Relaxed structures from a DFT study of Ta on Mo's site beside an adatom of H in free-standing monolayer 2H-MoSe2

They can include metastable forms and reference structures, such as a clean host or a free molecule. Learned potentials proposed many of the starting structures, and made any amorphous part.

A slab (HMo35Se72Ta, charge +2), relaxed in r2SCAN+rVV10:
109
Lattice="19.822 0 0 -9.911 17.1663 0 0 0 19" pbc="T T F"
Se -8.214 16.189 7.149
Se 3.32 1.917 7.184
Se 6.619 1.912 7.174
Se 9.911 1.905 7.169
Se 13.204 1.913 7.175
Se 16.505 1.916 7.186
Se -1.666 4.79 7.176
Se 1.668 4.788 7.177
Se 4.96 4.769 7.183
Se 8.259 4.773 7.171
Se 11.564 4.772 7.172
Se 14.862 4.769 7.185
Se -3.304 7.634 7.174
Se 0 7.622 7.183
Se 3.305 7.636 7.173
Se 6.612 7.631 7.171
Se 9.911 7.625 7.167
Se 13.21 7.632 7.171
Se -4.951 10.484 7.166
Se -1.653 10.49 7.171
Se 1.654 10.49 7.17
Se 4.951 10.484 7.165
Se 8.255 10.487 7.169
Se 11.568 10.485 7.169
Se -6.605 13.342 7.177
Se -3.296 13.35 7.167
Se 0 13.346 7.167
Se 6.605 13.341 7.176
Se 9.911 13.336 7.173
Se 3.298 13.351 7.168
Se -4.941 16.21 7.176
Se -1.65 16.213 7.17
Se 1.651 16.213 7.17
Se 4.94 16.21 7.175
Se 8.214 16.189 7.15
Se -0.001 1.928 7.256
Mo 3.331 0.005 8.843
Mo 6.616 0.004 8.834
Mo 13.207 0.005 8.834
Mo 16.487 0.001 8.844
Mo 4.972 2.855 8.843
Mo 8.27 2.866 8.832
Mo 11.552 2.864 8.833
Mo 14.853 2.855 8.845
Mo -3.311 5.739 8.845
Mo 0.001 5.712 8.846
Mo 3.311 5.741 8.844
Mo 6.611 5.729 8.835
Mo 9.912 5.721 8.831
Mo 13.211 5.73 8.836
Mo -4.956 8.583 8.832
Mo -1.653 8.588 8.835
Mo 1.654 8.587 8.835
Mo 4.958 8.584 8.832
Mo 8.266 8.583 8.83
Mo 11.555 8.582 8.83
Mo -6.596 11.432 8.83
Mo -3.307 11.444 8.83
Mo 0.001 11.44 8.83
Mo 3.307 11.445 8.83
Mo 6.595 11.431 8.83
Mo 9.913 11.431 8.831
Mo -4.943 14.297 8.832
Mo -1.645 14.304 8.829
Mo 1.645 14.303 8.829
Mo 4.946 14.298 8.832
Mo 8.262 14.288 8.837
Mo 11.559 14.288 8.837
Ta 9.913 17.049 8.841
Mo 0.001 17.163 8.83
Mo 1.731 2.927 8.861
Mo 18.093 2.931 8.863
Se 0.001 1.929 10.376
Se 3.344 1.908 10.514
Se 6.631 1.908 10.498
Se 9.91 1.903 10.494
Se 13.192 1.909 10.499
Se 16.481 1.906 10.514
Se -1.673 4.816 10.525
Se 1.676 4.814 10.523
Se 4.97 4.775 10.497
Se 8.262 4.773 10.493
Se 11.56 4.772 10.494
Se 14.851 4.775 10.498
Se -3.308 7.648 10.5
Se 0 7.636 10.494
Se 3.31 7.648 10.499
Se 6.615 7.635 10.492
Se 9.91 7.626 10.493
Se 13.208 7.636 10.493
Se -4.951 10.486 10.495
Se -1.653 10.496 10.492
Se 1.655 10.495 10.491
Se 4.951 10.486 10.495
Se 8.254 10.485 10.491
Se 11.569 10.484 10.491
Se -6.6 13.336 10.488
Se -3.294 13.349 10.493
Se 0 13.346 10.491
Se 3.295 13.349 10.492
Se 6.601 13.335 10.489
Se 9.911 13.328 10.496
Se -8.205 16.176 10.531
Se -4.932 16.203 10.496
Se -1.647 16.21 10.492
Se 1.648 16.21 10.492
Se 4.931 16.202 10.498
Se 8.205 16.176 10.53
H 0.004 2.037 11.851

A slab (HMo35Se72Ta, charge +2, net moment 2 μB), relaxed in r2SCAN+rVV10:
109
Lattice="19.822 0 0 -9.911 17.1663 0 0 0 19" pbc="T T F"
Se -8.213 16.19 7.149
Se 3.312 1.911 7.175
Se 6.612 1.908 7.169
Se 9.91 1.907 7.169
Se 13.208 1.908 7.182
Se 16.506 1.918 7.184
Se 0.004 1.958 7.151
Se -1.659 4.781 7.173
Se 1.66 4.781 7.172
Se 4.959 4.771 7.169
Se 8.259 4.767 7.166
Se 11.56 4.768 7.171
Se 14.86 4.771 7.174
Se -3.305 7.632 7.17
Se 0.001 7.633 7.168
Se 3.304 7.634 7.165
Se 6.607 7.627 7.169
Se 9.91 7.626 7.171
Se 13.213 7.628 7.167
Se -4.952 10.487 7.169
Se -1.65 10.491 7.165
Se 1.653 10.492 7.169
Se 4.954 10.484 7.173
Se 8.257 10.483 7.182
Se 11.563 10.482 7.174
Se -6.6 13.339 7.175
Se -3.3 13.35 7.168
Se 6.599 13.331 7.175
Se 9.916 13.333 7.184
Se 0.003 13.351 7.168
Se 3.307 13.352 7.182
Se -4.94 16.212 7.173
Se -1.647 16.209 7.165
Se 1.647 16.214 7.174
Se 4.934 16.213 7.175
Se 8.238 16.2 7.256
Mo 3.329 0.003 8.837
Mo 6.623 -0.001 8.829
Mo 9.905 -0.001 8.831
Ta 0.099 0.054 8.841
Mo -1.666 2.885 8.842
Mo 1.669 2.881 8.836
Mo 4.962 2.864 8.831
Mo 8.261 2.863 8.829
Mo 11.555 2.862 8.834
Mo 14.858 2.872 8.843
Mo 0 5.729 8.831
Mo 3.31 5.735 8.829
Mo 6.612 5.721 8.829
Mo 9.906 5.719 8.83
Mo 13.211 5.727 8.832
Mo 16.512 5.729 8.833
Mo -1.65 8.587 8.828
Mo 1.654 8.585 8.829
Mo 4.952 8.578 8.831
Mo 8.257 8.574 8.834
Mo 11.566 8.576 8.832
Mo 14.864 8.581 8.829
Mo -3.298 11.442 8.828
Mo -0.001 11.443 8.828
Mo 3.304 11.437 8.834
Mo 6.596 11.433 8.843
Mo 9.917 11.43 8.843
Mo 13.219 11.432 8.833
Mo -4.948 14.3 8.832
Mo -1.648 14.304 8.829
Mo 1.647 14.307 8.834
Mo 4.961 14.308 8.845
Mo 11.575 14.281 8.843
Mo 3.291 17.161 8.844
Mo 16.421 0.035 8.861
Mo 8.244 14.202 8.861
Se 8.239 16.199 10.374
Se 3.318 1.915 10.493
Se 6.614 1.908 10.49
Se 9.905 1.907 10.493
Se 13.198 1.914 10.498
Se 16.502 1.944 10.512
Se 0.011 1.972 10.528
Se -1.657 4.792 10.497
Se 1.663 4.787 10.492
Se 4.96 4.773 10.49
Se 8.258 4.767 10.492
Se 11.557 4.771 10.491
Se 14.857 4.783 10.497
Se -3.304 7.637 10.49
Se 0.001 7.636 10.49
Se 3.302 7.633 10.494
Se 6.605 7.623 10.492
Se 9.912 7.622 10.492
Se 13.215 7.629 10.494
Se -4.948 10.485 10.491
Se -1.65 10.49 10.491
Se 1.648 10.489 10.491
Se 4.945 10.474 10.498
Se 8.257 10.471 10.497
Se 11.572 10.474 10.497
Se -6.59 13.334 10.496
Se -3.297 13.348 10.49
Se -0.002 13.348 10.491
Se 3.295 13.345 10.492
Se 6.58 13.312 10.523
Se 9.936 13.316 10.513
Se -8.197 16.189 10.531
Se -4.932 16.211 10.492
Se -1.649 16.208 10.494
Se 1.633 16.21 10.497
Se 4.908 16.206 10.524
H 8.148 16.149 11.851

A slab (HMo35Se72Ta, charge +2), relaxed in r2SCAN+rVV10:
109
Lattice="19.822 0 0 -9.911 17.1663 0 0 0 19" pbc="T T F"
Se -0.01 1.943 7.747
Se 3.31 1.913 7.748
Se 6.609 1.904 7.741
Se 9.912 1.909 7.748
Se 4.956 4.774 7.741
Se 8.263 4.767 7.739
Se 11.56 4.76 7.746
Se -3.305 7.626 7.744
Se -0.001 7.634 7.741
Se 3.308 7.634 7.741
Se 6.605 7.624 7.743
Se 9.907 7.628 7.743
Se 13.217 7.624 7.742
Se -4.956 10.488 7.742
Se -1.645 10.489 7.739
Se 1.653 10.487 7.746
Se 11.559 10.481 7.744
Se -6.599 13.339 7.743
Se -3.301 13.346 7.74
Se 0.003 13.354 7.747
Se -8.243 16.189 7.749
Se -4.951 16.216 7.747
Se -1.643 16.21 7.737
Se 13.221 1.903 7.768
Se 16.515 1.89 7.81
Se -1.653 4.774 7.76
Se 1.655 4.769 7.755
Se 14.863 4.765 7.758
Se 4.956 10.492 7.753
Se 8.257 10.488 7.757
Se 6.598 13.343 7.776
Se 3.312 13.35 7.764
Se 9.899 13.352 7.773
Se 1.654 16.209 7.757
Se 4.956 16.215 7.808
Se 8.231 16.195 7.812
Ta 0.027 0.035 9.443
Mo 3.316 0.011 9.411
Mo 9.907 0 9.408
Mo 13.189 0.001 9.439
Mo -1.658 2.884 9.437
Mo 1.67 2.862 9.419
Mo 4.962 2.869 9.404
Mo 8.254 2.863 9.402
Mo 11.561 2.858 9.415
Mo 14.856 2.874 9.437
Mo -3.306 5.728 9.414
Mo 0.003 5.74 9.41
Mo 3.308 5.732 9.405
Mo 6.612 5.715 9.402
Mo 9.911 5.721 9.403
Mo 13.204 5.722 9.408
Mo -4.954 8.583 9.402
Mo -1.654 8.586 9.403
Mo 1.654 8.578 9.404
Mo 4.957 8.583 9.407
Mo 8.252 8.575 9.407
Mo 11.566 8.573 9.402
Mo -3.297 11.438 9.4
Mo 0.001 11.445 9.404
Mo 3.298 11.436 9.414
Mo 6.604 11.432 9.426
Mo 9.918 11.435 9.415
Mo 13.211 11.435 9.404
Mo -8.234 14.271 9.419
Mo -4.949 14.3 9.403
Mo -1.656 14.306 9.402
Mo 1.651 14.299 9.416
Mo 4.951 14.292 9.445
Mo -3.287 17.159 9.401
Mo 8.237 14.253 9.458
Mo 6.589 17.158 9.501
Se 3.324 1.914 11.073
Se 6.61 1.903 11.061
Se 9.899 1.91 11.067
Se 13.196 1.919 11.093
Se 0.012 1.965 11.122
Se 16.509 1.983 11.107
Se -1.647 4.803 11.08
Se 1.663 4.78 11.066
Se 4.959 4.775 11.064
Se 8.261 4.767 11.064
Se 11.553 4.77 11.069
Se 14.854 4.795 11.079
Se -3.305 7.638 11.068
Se 0 7.642 11.069
Se 3.307 7.632 11.068
Se 6.605 7.618 11.066
Se 9.909 7.625 11.063
Se 13.217 7.63 11.065
Se -4.952 10.488 11.061
Se -1.649 10.491 11.064
Se 1.644 10.481 11.068
Se 4.946 10.476 11.077
Se 8.265 10.472 11.074
Se 11.57 10.471 11.068
Se -6.583 13.331 11.074
Se -3.301 13.344 11.062
Se -0.01 13.348 11.067
Se 3.285 13.328 11.086
Se 6.587 13.311 11.114
Se 9.934 13.315 11.089
Se -8.201 16.182 11.1
Se -4.94 16.213 11.061
Se -1.651 16.208 11.068
Se 1.619 16.204 11.083
Se 4.855 16.172 11.122
Se 8.387 16.115 11.196
H 6.866 16.85 11.263

A slab (HMo35Se72Ta, charge +2), relaxed in r2SCAN+rVV10:
109
Lattice="19.822 0 0 -9.911 17.1663 0 0 0 19" pbc="T T F"
Se 0 1.93 7.749
Se 6.613 1.908 7.726
Se 9.908 1.906 7.714
Se 13.216 1.913 7.718
Se 16.53 1.902 7.738
Se -1.653 4.782 7.72
Se 1.664 4.771 7.731
Se 4.956 4.764 7.726
Se 8.26 4.772 7.716
Se 11.567 4.767 7.715
Se 14.864 4.764 7.719
Se -3.3 7.63 7.716
Se -0.001 7.627 7.719
Se 3.306 7.635 7.715
Se 6.613 7.627 7.717
Se 9.909 7.626 7.716
Se 13.214 7.634 7.714
Se -4.958 10.488 7.718
Se -1.653 10.497 7.714
Se 1.656 10.49 7.715
Se 4.953 10.486 7.715
Se 8.263 10.493 7.726
Se 11.566 10.487 7.726
Se -0.005 13.35 7.714
Se 6.613 13.342 7.732
Se -6.615 13.353 7.744
Se -3.306 13.354 7.725
Se 3.304 13.355 7.719
Se -4.958 16.218 7.743
Se -1.651 16.217 7.719
Se 1.654 16.211 7.716
Se 4.944 16.207 7.72
Se 8.239 16.203 7.748
Se 3.306 1.91 7.752
Se 9.911 13.347 7.751
Se -8.224 16.194 7.755
Mo 3.328 0.016 9.425
Mo 6.618 0.002 9.389
Mo 9.917 -0.001 9.376
Mo 13.211 0.006 9.379
Mo -1.668 2.905 9.4
Mo 1.671 2.882 9.409
Mo 4.971 2.861 9.396
Mo 8.266 2.868 9.379
Mo 11.557 2.858 9.375
Mo 14.871 2.858 9.384
Mo 0.004 5.723 9.385
Mo 3.311 5.739 9.384
Mo 6.608 5.722 9.379
Mo 9.916 5.719 9.375
Mo 13.216 5.73 9.375
Mo 16.511 5.724 9.379
Mo -4.952 8.578 9.376
Mo -1.651 8.593 9.376
Mo 1.65 8.583 9.376
Mo 4.96 8.58 9.377
Mo 8.261 8.583 9.379
Mo 11.56 8.576 9.379
Mo -6.601 11.434 9.389
Mo -3.306 11.441 9.379
Mo 0.003 11.442 9.374
Mo 3.305 11.447 9.376
Mo 6.596 11.431 9.384
Mo 9.918 11.43 9.396
Mo -4.947 14.301 9.396
Mo -1.648 14.31 9.379
Mo 1.644 14.301 9.376
Mo 4.955 14.301 9.385
Mo 8.255 14.281 9.409
Mo 11.559 14.279 9.426
Ta -9.891 17.155 9.434
Mo 6.563 17.159 9.401
Se 6.629 1.911 11.049
Se 9.912 1.906 11.038
Se 13.207 1.913 11.039
Se 4.963 4.779 11.045
Se 8.264 4.775 11.038
Se 11.567 4.767 11.034
Se 14.859 4.771 11.039
Se -3.301 7.634 11.036
Se -0.002 7.637 11.038
Se 3.306 7.643 11.041
Se 6.612 7.628 11.039
Se 9.909 7.622 11.038
Se 13.216 7.63 11.038
Se -4.948 10.477 11.042
Se -1.649 10.495 11.038
Se 1.654 10.491 11.035
Se 4.946 10.482 11.041
Se 8.253 10.479 11.046
Se 11.571 10.471 11.049
Se -3.29 13.345 11.045
Se -0.002 13.347 11.038
Se 3.295 13.351 11.039
Se -1.637 16.214 11.042
Se 1.651 16.21 11.036
Se 3.325 1.937 11.072
Se 16.51 1.913 11.053
Se -0.008 2.005 11.085
Se -1.662 4.805 11.055
Se 1.667 4.798 11.054
Se -6.586 13.318 11.062
Se 6.591 13.325 11.053
Se 9.898 13.317 11.073
Se -4.913 16.211 11.063
Se 4.92 16.204 11.055
Se 8.171 16.172 11.085
Se -8.095 16.12 11.167
H -9.546 16.964 11.286

A slab (HMo35Se72Ta, charge +1, net moment 1 μB), relaxed in r2SCAN+rVV10:
109
Lattice="19.822 0 0 -9.911 17.1663 0 0 0 19" pbc="T T F"
Se 0.002 1.93 7.746
Se 6.611 1.908 7.729
Se 9.91 1.907 7.718
Se 13.216 1.91 7.721
Se 16.525 1.904 7.739
Se -1.654 4.777 7.724
Se 1.662 4.771 7.734
Se 4.957 4.765 7.729
Se 8.261 4.77 7.719
Se 11.565 4.768 7.718
Se 14.865 4.766 7.721
Se -3.302 7.631 7.718
Se 0 7.628 7.722
Se 3.306 7.633 7.719
Se 6.611 7.628 7.72
Se 9.911 7.627 7.719
Se 13.214 7.631 7.718
Se -4.956 10.489 7.722
Se -1.653 10.494 7.718
Se 1.653 10.49 7.718
Se 4.954 10.487 7.719
Se 8.263 10.491 7.729
Se 11.564 10.488 7.729
Se 6.611 13.343 7.734
Se -6.613 13.35 7.746
Se -3.308 13.355 7.729
Se -0.004 13.351 7.718
Se 3.305 13.353 7.721
Se -4.957 16.218 7.745
Se -1.651 16.214 7.722
Se 1.652 16.211 7.718
Se 4.947 16.21 7.724
Se 8.24 16.2 7.746
Se 3.306 1.908 7.754
Se 9.913 13.349 7.753
Se -8.225 16.194 7.756
Mo 3.328 0.013 9.426
Mo 6.621 0.002 9.39
Mo 9.915 0 9.378
Mo 13.209 0.002 9.38
Mo -1.667 2.894 9.4
Mo 1.671 2.882 9.409
Mo 4.968 2.863 9.397
Mo 8.265 2.865 9.381
Mo 11.56 2.859 9.377
Mo 14.865 2.861 9.385
Mo -3.308 5.727 9.38
Mo 0.002 5.725 9.386
Mo 3.31 5.735 9.386
Mo 6.611 5.723 9.381
Mo 9.914 5.72 9.377
Mo 13.215 5.726 9.377
Mo -4.953 8.58 9.378
Mo -1.652 8.589 9.377
Mo 1.652 8.584 9.378
Mo 4.958 8.582 9.379
Mo 8.261 8.58 9.381
Mo 11.562 8.577 9.381
Mo -6.602 11.432 9.39
Mo -3.304 11.442 9.381
Mo 0.001 11.444 9.376
Mo 3.304 11.444 9.378
Mo 6.599 11.433 9.385
Mo 9.915 11.433 9.397
Mo -4.95 14.302 9.398
Mo -1.649 14.307 9.381
Mo 1.647 14.303 9.377
Mo 4.953 14.302 9.386
Mo 8.253 14.279 9.408
Mo 11.563 14.278 9.425
Ta -9.897 17.158 9.429
Mo 6.571 17.163 9.4
Se 6.627 1.912 11.049
Se 9.914 1.907 11.038
Se 13.208 1.911 11.039
Se 4.964 4.78 11.045
Se 8.265 4.772 11.039
Se 11.565 4.768 11.035
Se 14.861 4.772 11.038
Se -3.302 7.634 11.037
Se -0.001 7.637 11.038
Se 3.306 7.641 11.041
Se 6.61 7.629 11.039
Se 9.911 7.623 11.039
Se 13.216 7.628 11.038
Se -4.947 10.478 11.043
Se -1.649 10.493 11.038
Se 1.652 10.491 11.036
Se 4.947 10.483 11.041
Se 8.253 10.478 11.045
Se 11.569 10.473 11.049
Se -3.292 13.345 11.045
Se 0 13.348 11.038
Se 3.296 13.349 11.038
Se -1.637 16.212 11.042
Se 1.649 16.21 11.037
Se 3.324 1.934 11.071
Se 16.507 1.914 11.052
Se -0.006 2.003 11.084
Se -1.662 4.799 11.052
Se 1.665 4.797 11.053
Se -6.586 13.316 11.062
Se 6.59 13.327 11.052
Se 9.899 13.321 11.071
Se -4.913 16.212 11.063
Se 4.924 16.206 11.051
Se 8.174 16.17 11.084
Se -8.097 16.119 11.164
H -9.547 16.958 11.282

A slab (HMo35Se72Ta, charge +1, net moment 1 μB), relaxed in r2SCAN+rVV10:
109
Lattice="19.822 0 0 -9.911 17.1663 0 0 0 19" pbc="T T F"
Se 3.322 1.914 7.188
Se 6.618 1.911 7.18
Se 9.911 1.906 7.176
Se 13.206 1.911 7.179
Se 16.502 1.914 7.188
Se -1.665 4.787 7.179
Se 1.667 4.787 7.18
Se 4.961 4.771 7.188
Se 8.26 4.771 7.177
Se 11.563 4.771 7.177
Se 14.862 4.771 7.188
Se -3.306 7.635 7.178
Se 0.001 7.625 7.186
Se 3.307 7.635 7.178
Se 6.611 7.631 7.176
Se 9.912 7.627 7.173
Se 13.212 7.631 7.176
Se -4.951 10.486 7.172
Se -1.652 10.489 7.175
Se 1.653 10.489 7.175
Se 4.952 10.485 7.171
Se 8.257 10.486 7.174
Se 11.567 10.486 7.174
Se -6.601 13.34 7.179
Se -3.298 13.349 7.173
Se 0 13.347 7.173
Se 3.3 13.349 7.173
Se 6.603 13.339 7.178
Se 9.912 13.34 7.18
Se -8.215 16.184 7.153
Se -4.942 16.211 7.182
Se -1.649 16.212 7.175
Se 1.65 16.212 7.175
Se 4.943 16.211 7.18
Se 8.217 16.185 7.154
Se 0.001 1.928 7.252
Mo 3.328 0.003 8.846
Mo 6.618 0.002 8.838
Mo 13.205 0.002 8.837
Mo 16.493 0.002 8.845
Mo 4.972 2.858 8.847
Mo 8.267 2.864 8.837
Mo 11.556 2.864 8.836
Mo 14.851 2.858 8.846
Mo -3.308 5.74 8.846
Mo 0.001 5.715 8.847
Mo 3.31 5.74 8.847
Mo 6.613 5.728 8.839
Mo 9.912 5.723 8.835
Mo 13.21 5.728 8.838
Mo -4.956 8.584 8.835
Mo -1.654 8.587 8.838
Mo 1.656 8.586 8.838
Mo 4.958 8.584 8.836
Mo 8.264 8.582 8.834
Mo 11.56 8.582 8.834
Mo -6.598 11.432 8.834
Mo -3.304 11.443 8.833
Mo 0.001 11.441 8.833
Mo 3.305 11.443 8.833
Mo 6.599 11.432 8.834
Mo 9.912 11.434 8.835
Mo -4.946 14.298 8.836
Mo -1.647 14.303 8.833
Mo 1.648 14.303 8.833
Mo 4.947 14.298 8.835
Mo 8.254 14.284 8.839
Mo 11.569 14.284 8.84
Ta 9.913 17.057 8.84
Mo 0.001 17.164 8.834
Mo 1.728 2.922 8.861
Mo 18.095 2.923 8.86
Se 0 1.929 10.374
Se 3.343 1.906 10.513
Se 6.628 1.907 10.5
Se 9.912 1.905 10.495
Se 13.196 1.907 10.5
Se 16.481 1.905 10.512
Se -1.671 4.811 10.521
Se 1.673 4.81 10.521
Se 4.97 4.776 10.499
Se 8.264 4.772 10.496
Se 11.56 4.772 10.495
Se 14.854 4.776 10.499
Se -3.309 7.647 10.501
Se 0.001 7.636 10.495
Se 3.311 7.647 10.501
Se 6.613 7.635 10.495
Se 9.912 7.628 10.494
Se 13.21 7.635 10.495
Se -4.951 10.488 10.496
Se -1.651 10.494 10.494
Se 1.653 10.494 10.494
Se 4.952 10.488 10.496
Se 8.257 10.486 10.493
Se 11.567 10.485 10.493
Se -6.597 13.334 10.493
Se -3.296 13.348 10.494
Se 0.001 13.347 10.493
Se 3.297 13.348 10.494
Se 6.599 13.334 10.493
Se 9.912 13.333 10.495
Se -8.208 16.173 10.531
Se -4.935 16.205 10.497
Se -1.646 16.209 10.495
Se 1.647 16.209 10.494
Se 4.935 16.204 10.497
Se 8.209 16.174 10.529
H -0.002 2.049 11.847

A slab (HMo35Se72Ta, charge +1, net moment 1 μB), relaxed in r2SCAN+rVV10:
109
Lattice="19.822 0 0 -9.911 17.1663 0 0 0 19" pbc="T T F"
Se 6.611 1.91 7.743
Se 9.917 1.907 7.748
Se 1.657 4.786 7.742
Se 4.959 4.768 7.745
Se 8.259 4.767 7.745
Se 11.564 4.766 7.75
Se -3.303 7.631 7.746
Se 0.003 7.63 7.748
Se 3.306 7.632 7.747
Se 6.609 7.631 7.744
Se 9.911 7.626 7.745
Se 13.214 7.625 7.746
Se -4.952 10.486 7.741
Se -1.65 10.49 7.743
Se 1.655 10.493 7.745
Se 0.007 13.35 7.747
Se -3.301 13.35 7.745
Se -4.938 16.206 7.737
Se -1.648 16.212 7.746
Se -0.001 1.938 7.767
Se 3.299 1.907 7.762
Se 13.216 1.903 7.769
Se 16.519 1.894 7.813
Se -1.657 4.775 7.759
Se 14.868 4.762 7.762
Se 4.959 10.489 7.755
Se 8.253 10.487 7.757
Se 11.562 10.488 7.75
Se -6.61 13.343 7.754
Se 3.308 13.349 7.765
Se 6.608 13.35 7.785
Se 9.903 13.346 7.776
Se -8.237 16.202 7.758
Se 1.656 16.214 7.759
Se 4.961 16.214 7.811
Se 8.223 16.193 7.794
Mo 6.61 0.002 9.402
Mo 9.908 0.001 9.408
Mo 13.195 0.003 9.438
Mo -1.655 2.893 9.439
Mo 1.668 2.911 9.421
Mo 4.961 2.861 9.405
Mo 8.263 2.858 9.403
Mo 11.559 2.863 9.416
Mo 14.851 2.867 9.437
Mo -3.304 5.736 9.415
Mo 0.005 5.725 9.412
Mo 3.308 5.724 9.406
Mo 6.608 5.726 9.403
Mo 9.909 5.72 9.404
Mo 13.213 5.723 9.409
Mo -4.955 8.582 9.404
Mo -1.651 8.585 9.404
Mo 1.654 8.589 9.405
Mo 4.957 8.578 9.408
Mo 8.26 8.575 9.408
Mo 11.563 8.579 9.404
Mo -6.596 11.432 9.406
Mo -3.303 11.442 9.402
Mo 0.001 11.441 9.404
Mo 3.302 11.435 9.414
Mo 6.603 11.433 9.427
Mo 9.909 11.426 9.418
Mo -4.951 14.305 9.406
Mo -1.646 14.301 9.403
Mo 1.648 14.303 9.416
Mo 4.946 14.287 9.443
Mo 11.569 14.283 9.424
Mo -6.557 17.153 9.413
Ta 9.905 17.164 9.446
Mo 8.258 14.273 9.459
Mo 6.6 17.157 9.499
Se 3.313 1.91 11.063
Se 6.613 1.909 11.063
Se 9.904 1.908 11.069
Se 13.192 1.917 11.092
Se 0.02 1.961 11.106
Se 16.513 1.985 11.103
Se -1.651 4.804 11.083
Se 1.664 4.799 11.082
Se 4.963 4.769 11.062
Se 8.258 4.767 11.061
Se 11.557 4.775 11.068
Se 14.859 4.791 11.077
Se -3.304 7.643 11.068
Se 0.003 7.638 11.063
Se 3.304 7.631 11.064
Se 6.609 7.625 11.066
Se 9.914 7.623 11.064
Se 13.213 7.631 11.064
Se -4.948 10.485 11.065
Se -1.652 10.491 11.062
Se 1.646 10.487 11.068
Se 4.949 10.474 11.075
Se 8.259 10.47 11.077
Se 11.573 10.477 11.067
Se -6.592 13.334 11.069
Se -3.299 13.348 11.061
Se -0.005 13.344 11.068
Se 3.282 13.328 11.084
Se 6.596 13.318 11.104
Se 9.936 13.308 11.091
Se -8.194 16.196 11.097
Se -4.926 16.204 11.076
Se -1.655 16.21 11.061
Se 1.622 16.208 11.081
Se 4.862 16.17 11.116
Se 8.381 16.111 11.216
H 6.866 16.857 11.263

A slab (HMo35Se72Ta), relaxed in r2SCAN+rVV10:
109
Lattice="19.822 0 0 -9.911 17.1663 0 0 0 19" pbc="T T F"
Se 0.004 1.932 7.745
Se 6.608 1.908 7.734
Se 9.912 1.907 7.723
Se 13.216 1.907 7.726
Se 16.521 1.906 7.742
Se -1.654 4.771 7.733
Se 1.658 4.771 7.738
Se 4.958 4.766 7.733
Se 8.261 4.768 7.724
Se 11.564 4.768 7.722
Se 14.867 4.768 7.726
Se -3.303 7.632 7.722
Se 0.001 7.629 7.726
Se 3.305 7.631 7.724
Se 6.609 7.629 7.725
Se 9.912 7.628 7.724
Se 13.215 7.629 7.723
Se -4.955 10.49 7.726
Se -1.653 10.492 7.723
Se 1.651 10.491 7.722
Se 4.955 10.489 7.724
Se 8.262 10.49 7.733
Se 11.563 10.49 7.734
Se -6.612 13.349 7.748
Se 6.608 13.344 7.738
Se -3.31 13.355 7.733
Se -0.002 13.352 7.723
Se 3.304 13.351 7.725
Se -4.955 16.218 7.748
Se -1.651 16.213 7.726
Se 1.65 16.211 7.722
Se 4.951 16.213 7.733
Se 8.24 16.197 7.745
Se 3.305 1.905 7.758
Se 9.913 13.351 7.757
Se -8.227 16.195 7.761
Mo 3.332 0.01 9.426
Mo 6.622 0.001 9.393
Mo 9.913 -0.001 9.381
Mo 13.205 -0.002 9.383
Mo 16.495 0.003 9.402
Mo 1.67 2.881 9.41
Mo 4.965 2.865 9.4
Mo 8.264 2.862 9.384
Mo 11.563 2.862 9.38
Mo 14.862 2.864 9.388
Mo 18.156 2.88 9.403
Mo -3.307 5.731 9.383
Mo 0.001 5.729 9.389
Mo 3.309 5.732 9.388
Mo 6.612 5.723 9.384
Mo 9.913 5.721 9.38
Mo 13.214 5.722 9.38
Mo -4.954 8.582 9.381
Mo -1.652 8.586 9.38
Mo 1.652 8.586 9.381
Mo 4.955 8.583 9.382
Mo 8.26 8.579 9.383
Mo 11.564 8.578 9.384
Mo -6.601 11.431 9.393
Mo -3.303 11.442 9.384
Mo 0 11.444 9.379
Mo 3.302 11.442 9.381
Mo 6.601 11.434 9.388
Mo 9.912 11.435 9.399
Mo -4.953 14.304 9.4
Mo -1.65 14.305 9.384
Mo 1.649 14.304 9.38
Mo 4.95 14.301 9.389
Mo 8.251 14.279 9.41
Mo 11.567 14.277 9.426
Ta -9.907 17.164 9.427
Se 6.623 1.912 11.049
Se 9.916 1.907 11.039
Se 13.208 1.908 11.04
Se -1.662 4.792 11.049
Se 4.964 4.78 11.047
Se 8.264 4.77 11.04
Se 11.564 4.768 11.037
Se 14.863 4.774 11.04
Se -3.304 7.635 11.04
Se 0 7.638 11.041
Se 3.305 7.638 11.042
Se 6.608 7.629 11.04
Se 9.912 7.624 11.04
Se 13.217 7.626 11.038
Se -4.946 10.48 11.044
Se -1.649 10.491 11.039
Se 1.65 10.492 11.038
Se 4.948 10.485 11.042
Se 8.253 10.478 11.046
Se 11.567 10.475 11.049
Se -3.294 13.346 11.046
Se 0.001 13.349 11.039
Se 3.296 13.347 11.041
Se -1.638 16.21 11.044
Se 1.647 16.21 11.04
Se 4.93 16.21 11.049
Se 3.323 1.93 11.071
Se 16.503 1.916 11.055
Se -0.003 2.002 11.088
Se 1.662 4.796 11.054
Se -6.586 13.315 11.064
Se 6.588 13.33 11.053
Se 9.9 13.324 11.071
Se -4.913 16.212 11.065
Se 8.176 16.168 11.087
Se -8.101 16.122 11.159
H -9.551 16.967 11.278
